Relaxed point defects in Ga2SnZnN4 (I-4)

Each is one defect in a periodic cell, named by the atoms that it adds and removes. Nearby atoms may have rearranged, and its site needn't be the most stable one. Unless it was free, the lattice is the bulk crystal's, which may come from another functional.

One interstitial H atom (Ga10HN20Sn5Zn5), relaxed in r2SCAN with the lattice free:
41
Lattice="-2.3369 -6.9806 4.6275 7.0132 -2.3461 4.5998 2.3046 6.99 4.6255" pbc="T T T"
Ga 0.056 -2.411 2.323
Zn 2.316 0.006 2.282
N 1.155 -1.25 3.425
N 3.476 1.267 3.411
N 1.146 3.401 3.412
Sn -0.015 -4.643 4.606
Ga 2.316 -2.325 4.587
Sn 4.665 0.013 4.56
Ga 2.3 2.319 4.574
N 6.098 -3.633 5.603
N 3.36 -1.118 5.73
N 1.2 1.202 5.748
N 5.915 1.174 5.74
N -1.285 -5.823 5.762
N 1.243 -3.464 5.761
N 3.38 3.44 5.77
H 5.593 -3.002 6.223
Ga 2.307 -4.633 6.901
Zn -0.03 -2.316 6.895
Ga 6.984 -0.01 6.864
Ga 2.276 0.061 6.888
Zn 4.652 2.304 6.901
Zn 4.308 -2.011 7.185
N 3.502 -8.241 8.032
N 5.814 -5.728 8.038
N 1.147 -1.064 8.022
N 5.794 -1.046 8.049
N 5.792 3.601 8.044
N 3.465 -3.559 8.067
N 3.467 1.086 8.057
Ga 0.029 0.053 9.134
Sn 6.937 2.277 9.144
Ga 4.655 -4.648 9.208
Sn 6.973 -2.344 9.193
Sn 2.259 -2.319 9.265
Ga 4.618 0.035 9.253
N 5.714 -3.495 10.375
N 3.551 -1.144 10.394
N 5.704 1.182 10.397
Ga 4.636 -2.323 11.517
Zn 6.967 0.012 11.509
